Relaxed surfaces of RbZr2Te2O (P4/mmm)

Miller indices refer to the conventional cell with roughly a = 4.3 Å, c = 8.4 Å. A slab's termination, or an adsorbate's site, needn't be the most stable one. Unless it was free, the lattice is the bulk crystal's, which may come from another functional.

A (001) slab with O added as an adsorbate (3 O, 2 Rb, 4 Te and 4 Zr atoms), relaxed in RPBE with the first 9 atoms held:
13
Lattice="6.2392 0 0 0 6.2392 0 0 0 24.8785" pbc="T T F"
Rb 0 0 7.269
Te 3.12 0 9.073
Te 0 3.12 9.073
O 0 0 11.156
Zr 1.56 1.56 11.189
Zr 4.679 1.56 11.189
O 3.12 3.12 11.222
Zr 1.56 4.679 11.189
Zr 4.679 4.679 11.189
O 0 1.713 12.8
Te 3.12 0.014 13.273
Te 0 3.704 13.468
Rb 3.12 3.105 15.178

A (001) slab (2 O, 2 Rb, 4 Te and 4 Zr atoms), relaxed in RPBE with the first 9 atoms held:
12
Lattice="6.2392 0 0 0 6.2392 0 0 0 24.8785" pbc="T T F"
Rb 0 0 7.269
Te 3.12 0 9.073
Te 0 3.12 9.073
O 0 0 11.156
Zr 1.56 1.56 11.189
Zr 4.679 1.56 11.189
O 3.12 3.12 11.222
Zr 1.56 4.679 11.189
Zr 4.679 4.679 11.189
Te 3.12 0 13.303
Te 0 3.123 13.301
Rb 3.117 3.121 15.1

A (001) slab with H2O added as an adsorbate (2 H, 3 O, 2 Rb, 4 Te and 4 Zr atoms), relaxed in RPBE with the first 9 atoms held:
15
Lattice="6.2392 0 0 0 6.2392 0 0 0 24.8785" pbc="T T F"
Rb 0 0 7.269
Te 3.12 0 9.073
Te 0 3.12 9.073
O 0 0 11.156
Zr 1.56 1.56 11.189
Zr 4.679 1.56 11.189
O 3.12 3.12 11.222
Zr 1.56 4.679 11.189
Zr 4.679 4.679 11.189
Te 3.12 -0.001 13.3
Te 0 3.121 13.3
Rb 3.06 3.059 15.314
H 5.762 4.686 15.646
H 4.688 5.756 15.647
O 5.127 5.122 16.252

A (001) slab with H2O added as an adsorbate (2 H, 3 O, 2 Rb, 4 Te and 4 Zr atoms), relaxed in RPBE with the first 9 atoms held:
15
Lattice="6.2392 0 0 0 6.2392 0 0 0 24.8785" pbc="T T F"
Rb 0 0 7.269
Te 3.12 0 9.073
Te 0 3.12 9.073
O 0 0 11.156
Zr 1.56 1.56 11.189
Zr 4.679 1.56 11.189
O 3.12 3.12 11.222
Zr 1.56 4.679 11.189
Zr 4.679 4.679 11.189
Te 0.001 3.119 13.295
Te 3.12 6.238 13.294
Rb 3.126 3.115 15.284
O 3.547 2.636 18.252
H 4.227 2.045 18.625
H 3.03 2.92 19.028
